Relaxed structures from a DFT study of an adlayer of CH3O on Si-terminated HfSi(210) (axes b < c < a)

They can include metastable forms and reference structures, such as a clean host or a free molecule. Learned potentials proposed many of the starting structures, and made any amorphous part.

A slab (16 C, 48 H, 24 Hf, 16 O and 24 Si atoms), relaxed in rev-vdW-DF2 with the first 20 atoms held:
128
Lattice="11.48 0 0 -4.7718 9.3161 0 0 0 25" pbc="T T F"
Si 0.788 1.233 6
Si 4.815 4.577 6
Si -1.598 5.891 6
Si 2.429 9.235 6
Hf 9.566 1.217 6.156
Hf 3.223 2.393 6.156
Hf 7.18 5.875 6.156
Hf 0.837 7.051 6.156
Hf 6.514 2.595 6.669
Hf 0.172 3.771 6.669
Hf 4.129 7.253 6.669
Hf -2.214 8.428 6.669
Si 4.923 0.411 6.825
Si 8.95 3.754 6.825
Si 2.537 5.069 6.825
Si 6.564 8.412 6.825
Si 2.329 3.303 8.543
Si 7.395 4.618 8.543
Si -0.057 7.961 8.543
Si 5.009 9.276 8.543
Hf 0.74 1.128 8.736
Hf 4.701 4.617 8.745
Hf -1.638 5.784 8.735
Hf 2.334 9.272 8.706
Hf 4.034 1.351 9.153
Hf 1.679 5.983 9.23
Hf 6.807 7.16 9.234
Hf 9.193 2.506 9.255
Si 6.515 2.481 9.394
Si -2.323 8.49 9.409
Si 0.059 3.837 9.463
Si 4.13 7.146 9.483
Si 4.973 3.154 11.041
Si -0.212 2.104 11.115
Si -2.628 6.798 11.095
Si 2.541 7.927 11.076
Hf -0.165 8.061 11.105
Hf 2.233 3.275 11.187
Hf 7.305 4.616 11.229
Hf 5.07 9.173 11.24
Hf 6.77 1.123 11.848
Hf -1.026 4.843 12.019
Hf 1.537 0.153 12.072
Si 4.04 1.112 12.315
Hf 4.288 5.789 12.305
O 0.365 6.649 12.662
O 3.54 3.839 12.761
O 9.169 1.312 12.929
O 7.214 3.098 12.938
O 1.027 4.329 12.875
O 4.916 7.717 13.004
Si 8.94 3.029 13.197
Si 1.828 5.864 13.16
O 6.805 5.936 13.2
H -0.959 8.1 13.223
Si 6.826 7.68 13.445
C -0.025 7.665 13.621
H 10.749 0.278 13.711
O -2.925 7.769 13.73
H 0.78 8.4 13.685
O 6.79 0.582 13.794
H 5.544 2.291 13.841
H 0.912 2.503 13.76
H 5.644 4.074 13.849
H 3.537 8.98 13.789
H 2.698 2.465 14.006
C 6.19 3.147 13.976
H -0.509 3.543 13.994
C 0.575 3.509 13.975
O -1.385 5.359 14.03
H 3.078 7.34 13.953
C 3.932 8.011 14.019
O 1.362 0.893 14.075
O 4.198 0.91 14.14
C 10.028 1.003 14.06
C 3.235 3.407 14.073
H -0.863 1.875 14.302
H 7.898 4.62 14.401
O 4.465 5.564 14.39
C 7.287 5.492 14.51
H 4.149 3.285 14.631
H 2.657 4.155 14.602
H -0.274 7.207 14.563
O 1.56 5.952 14.816
H 9.464 0.676 14.927
O 8.755 2.974 14.887
H 6.677 3.103 14.947
H 0.936 3.934 14.908
H 7.936 6.237 14.94
H 4.384 7.899 14.997
C -2.395 8.002 15.033
H -1.699 8.824 14.967
O 6.35 7.896 15.056
C 6.779 0.429 15.165
H 6.448 5.322 15.168
C 1.002 1.111 15.402
C -1.26 5.186 15.399
H -1.891 7.115 15.385
C 4.094 1.301 15.487
H 1.177 9.11 15.501
H 2.934 9.272 15.542
H 0.018 0.695 15.66
H 6.692 1.385 15.7
H 3.158 1.812 15.735
H 0.965 2.189 15.662
H -0.785 4.242 15.697
C 4.349 5.312 15.743
H 4.907 1.975 15.806
H -3.163 8.237 15.752
H -2.234 5.213 15.922
H -0.637 5.969 15.865
H 3.393 4.847 16.042
H 4.159 0.414 16.146
H 1.707 0.678 16.124
H 5.128 4.604 16.11
C 1.664 6.586 16.062
C 9.05 2.62 16.21
H 2.592 7.164 16.163
H 0.818 7.274 16.23
H 4.447 6.228 16.348
H 10.129 2.462 16.38
C 6.346 7.72 16.437
H 8.529 1.696 16.504
H 6.672 6.709 16.741
H 5.323 7.88 16.834
H 8.715 3.424 16.888
H 1.64 5.822 16.858
H 6.994 8.45 16.956

A slab (24 Hf and 24 Si atoms), relaxed in rev-vdW-DF2 with the first 20 atoms held:
48
Lattice="11.48 0 0 -4.7718 9.3161 0 0 0 25" pbc="T T F"
Si 0.788 1.233 6
Si 4.815 4.577 6
Si -1.598 5.891 6
Si 2.429 9.235 6
Hf 9.566 1.217 6.156
Hf 3.223 2.393 6.156
Hf 7.18 5.875 6.156
Hf 0.837 7.051 6.156
Hf 6.514 2.595 6.669
Hf 0.172 3.771 6.669
Hf 4.129 7.253 6.669
Hf -2.214 8.428 6.669
Si 4.923 0.411 6.825
Si 8.95 3.754 6.825
Si 2.537 5.069 6.825
Si 6.564 8.412 6.825
Si 2.329 3.303 8.543
Si 7.395 4.618 8.543
Si -0.057 7.961 8.543
Si 5.009 9.276 8.543
Hf 0.738 1.107 8.764
Hf 4.685 4.614 8.755
Hf -1.648 5.766 8.764
Hf 2.299 9.272 8.755
Hf 4.029 1.338 9.242
Hf 1.643 5.996 9.241
Hf 9.178 2.486 9.251
Hf 6.791 7.144 9.251
Si 6.451 2.53 9.356
Si 0.079 3.757 9.353
Si 4.064 7.188 9.357
Si -2.308 8.415 9.353
Hf 2.236 3.332 11.183
Hf 7.367 4.529 11.188
Hf -0.149 7.99 11.183
Hf 4.981 9.188 11.188
Si -0.152 2.074 11.361
Si 4.946 3.322 11.357
Si -2.538 6.733 11.36
Si 2.56 7.981 11.356
Hf 1.59 0.086 11.631
Hf 6.738 1.245 11.626
Hf -0.796 4.744 11.631
Hf 4.352 5.903 11.625
Si 3.992 1.188 12.058
Si 9.034 2.545 12.063
Si 1.605 5.846 12.057
Si 6.648 7.203 12.064
